Relaxed structures: R-3m TlBiS2(0001) on F-43m InP(111)B

4 cells of TlBiS2(0001) on 4 of InP(111)B, with [2-1-10] along [10-1]; the film is strained by +1.5% and +1.5% in the plane and −1.6% along its normal. The learned potential PET-MAD placed the film on the substrate, for up to three pairs of terminations. DFT then relaxed up to 6 Å on each side of the interface, with the rest of the substrate held and the rest of the film rigid, and the same atoms of each slab alone.

The interface (12 Bi, 28 In, 28 P, 24 S and 12 Tl atoms), relaxed in r2SCAN+rVV10:
104
Lattice="8.3241 0 0 -4.162 7.2089 0 0 0 57.6" pbc="T T F"
In 4.173 2.575 6.896
In -2.222 5.916 6.895
In 2.248 5.921 6.894
P 0.015 0.289 7.011
P -1.818 3.456 7.01
P 1.844 3.461 7.007
P 0.013 7.205 7.079
In 0.009 0.018 9.599
In -2.058 3.595 9.599
In 2.071 3.595 9.596
In 0.01 7.208 9.689
P 2.083 1.206 10.487
P 6.259 1.204 10.488
P 0.007 4.796 10.487
P 4.169 4.805 10.468
In 2.081 1.202 13.027
In 6.243 1.202 13.027
In 0 4.806 13.027
In 4.162 4.806 13.027
P 0 2.403 13.877
P 4.162 2.403 13.877
P -2.081 6.007 13.877
P 2.081 6.007 13.877
In 0 2.403 16.426
In 4.162 2.403 16.426
In -2.081 6.007 16.426
In 2.081 6.007 16.426
P 0 0 17.275
P 4.162 0 17.275
P -2.081 3.604 17.275
P 2.081 3.604 17.275
In 0 0 19.824
In 4.162 0 19.824
In -2.081 3.604 19.824
In 2.081 3.604 19.824
P 2.081 1.202 20.674
P 6.243 1.202 20.674
P 0 4.806 20.674
P 4.162 4.806 20.674
In 2.081 1.202 23.222
In 6.243 1.202 23.222
In 0 4.806 23.222
In 4.162 4.806 23.222
P 4.161 2.405 24.034
P -2.084 6.007 24.034
P 2.082 6.006 24.004
P 0.002 2.401 24.207
In 2.046 6.024 26.523
In 4.125 2.356 26.567
In -2.063 6.056 26.567
In 0.04 2.376 26.847
P 0.004 7.202 27.531
P 2.2 3.698 27.631
P 6.099 3.683 27.626
P 4.137 7.054 27.632
In 4.121 4.823 29.37
Tl 6.154 1.202 29.467
Tl -0.051 4.874 29.466
S 4.063 2.689 31.167
S -2.386 5.938 31.168
S 2.227 5.915 31.22
S -0.014 2.403 31.369
Bi 8.277 0.014 32.768
Bi 2.039 3.626 32.768
Bi 6.081 3.69 32.765
Bi 4.087 0.035 32.883
S 2.125 1.168 34.327
S 6.045 1.167 34.3
S -0.077 4.981 34.3
S 4.13 4.816 34.423
Tl -0.074 2.436 36.427
Tl 4.088 2.436 36.427
Tl -2.155 6.041 36.427
Tl 2.007 6.041 36.427
S 4.086 0.03 38.503
S 8.248 0.03 38.503
S 2.005 3.634 38.503
S 6.167 3.634 38.503
Bi 2.005 1.233 40.043
Bi 6.167 1.233 40.043
Bi -0.076 4.838 40.043
Bi 4.086 4.838 40.043
S -0.075 2.435 41.583
S 4.087 2.435 41.583
S -2.156 6.039 41.583
S 2.006 6.039 41.583
Tl 4.088 0.033 43.658
Tl 8.25 0.033 43.658
Tl 2.007 3.638 43.658
Tl 6.169 3.638 43.658
S 6.075 1.286 45.726
S -0.168 4.89 45.726
S 2.084 1.186 45.769
S 4.165 4.791 45.769
Bi -0.069 2.43 47.295
Bi 4.098 2.424 47.282
Bi -2.145 6.028 47.282
Bi 2.012 6.035 47.295
S 8.164 0.081 48.791
S 1.921 3.686 48.791
S -2.068 3.586 48.854
S 0.013 7.19 48.854
Tl 6.227 1.206 50.682
Tl -0.016 4.81 50.682

The strained slab of R-3m TlBiS2(0001) alone (12 Bi, 24 S and 12 Tl atoms), relaxed in r2SCAN+rVV10:
48
Lattice="8.3241 0 0 -4.162 7.2089 0 0 0 34.56" pbc="T T F"
Tl 6.127 1.254 6.7
Tl -0.117 4.859 6.699
S 4.178 2.378 8.523
S -0.139 2.466 8.452
S -2.066 5.983 8.525
S 1.942 6.07 8.452
Bi 4.083 0.031 10.009
Bi 6.164 3.634 10.009
Bi 8.231 0.04 10.056
Bi 1.988 3.645 10.055
S 1.96 1.254 11.538
S 4.041 4.859 11.538
S 6.266 1.173 11.594
S 0.023 4.777 11.593
Tl -0.064 2.423 13.663
Tl 4.098 2.423 13.663
Tl -2.145 6.027 13.663
Tl 2.017 6.027 13.663
S 4.096 0.017 15.739
S 8.258 0.017 15.739
S 2.015 3.621 15.739
S 6.177 3.621 15.739
Bi 2.014 1.22 17.279
Bi 6.176 1.22 17.279
Bi -0.067 4.824 17.279
Bi 4.095 4.824 17.279
S -0.066 2.422 18.819
S 4.096 2.422 18.819
S -2.147 6.026 18.819
S 2.015 6.026 18.819
Tl 4.098 0.02 20.895
Tl 8.26 0.02 20.895
Tl 2.017 3.625 20.895
Tl 6.179 3.625 20.895
S 2.094 1.173 23.005
S 6.084 1.273 22.962
S 4.175 4.778 23.005
S -0.159 4.877 22.962
Bi -0.06 2.417 24.531
Bi 4.108 2.411 24.518
Bi -2.135 6.015 24.518
Bi 2.021 6.021 24.531
S 8.173 0.068 26.027
S 1.93 3.673 26.027
S -2.058 3.572 26.09
S 0.023 7.177 26.09
Tl 6.236 1.193 27.918
Tl -0.007 4.797 27.918

The interface (12 Bi, 28 In, 28 P, 24 S and 12 Tl atoms), relaxed in r2SCAN+rVV10:
104
Lattice="8.3241 0 0 -4.162 7.2089 0 0 0 60.48" pbc="T T F"
P -2.079 6.01 7.121
In -2.077 3.839 8.689
In -3.952 7.098 8.695
In -0.203 7.091 8.696
P 6.247 1.202 9.279
In 2.088 3.614 9.58
P 2.087 1.191 9.87
P -0.014 4.817 9.869
P 4.189 4.822 9.871
In 6.242 1.203 12.059
In 2.081 1.203 12.395
In 0.002 4.806 12.395
In 4.161 4.806 12.396
P 0 2.403 13.155
P 4.162 2.403 13.155
P -2.081 6.007 13.155
P 2.081 6.007 13.155
In 0 2.403 15.704
In 4.162 2.403 15.704
In -2.081 6.007 15.704
In 2.081 6.007 15.704
P 0 0 16.553
P 4.162 0 16.553
P -2.081 3.604 16.553
P 2.081 3.604 16.553
In 0 0 19.102
In 4.162 0 19.102
In -2.081 3.604 19.102
In 2.081 3.604 19.102
P 2.081 1.202 19.952
P 6.243 1.202 19.952
P 0 4.806 19.952
P 4.162 4.806 19.952
In 2.081 1.202 22.501
In 6.243 1.202 22.501
In 0 4.806 22.501
In 4.162 4.806 22.501
P 0 2.403 23.35
P 4.162 2.403 23.35
P -2.081 6.007 23.35
P 2.081 6.007 23.35
In -0.006 2.392 25.907
In 4.131 2.421 25.908
In -2.114 6.028 25.886
In 2.089 6.019 25.907
P 8.317 0.004 26.735
P -2.075 3.63 26.732
P -0.017 7.192 26.734
P 2.039 3.629 26.81
In 4.105 0.357 29.258
In 2.483 3.373 29.335
In 5.905 3.482 29.256
In -4.122 7.188 29.287
P 6.283 1.185 30.221
P 2.032 1.143 30.431
P 4.186 4.881 30.43
Tl -0.343 2.769 32.236
Tl 1.608 6.142 32.24
S 7.897 0.264 33.886
S 3.885 0.155 34.065
S 1.766 3.798 34.061
S 5.986 3.789 34.065
Bi 5.918 1.404 35.49
Bi 1.737 1.431 35.552
Bi -0.362 5.031 35.565
Bi 3.806 5.012 35.554
S 3.784 2.638 37.049
S -0.257 2.544 37.119
S -2.417 6.213 37.093
S 1.844 6.182 37.119
Tl 3.827 0.209 39.146
Tl 7.989 0.209 39.146
Tl 1.746 3.814 39.146
Tl 5.908 3.814 39.146
S 1.744 1.407 41.222
S 5.906 1.407 41.222
S -0.337 5.012 41.222
S 3.825 5.012 41.222
Bi -0.337 2.611 42.762
Bi 3.825 2.611 42.762
Bi -2.418 6.215 42.762
Bi 1.744 6.215 42.762
S 3.826 0.208 44.302
S 7.988 0.208 44.302
S 1.745 3.812 44.302
S 5.907 3.812 44.302
Tl 1.746 1.411 46.377
Tl 5.908 1.411 46.377
Tl -0.335 5.015 46.377
Tl 3.827 5.015 46.377
S -0.429 2.663 48.445
S 1.652 6.268 48.445
S 3.905 2.564 48.488
S -2.338 6.168 48.488
Bi 3.837 0.197 50.001
Bi 7.994 0.203 50.014
Bi 1.751 3.808 50.014
Bi 5.918 3.801 50.001
S 1.66 1.459 51.51
S 3.741 5.063 51.51
S 5.995 1.359 51.573
S -0.248 4.963 51.573
Tl -0.277 2.583 53.401
Tl 1.804 6.188 53.401
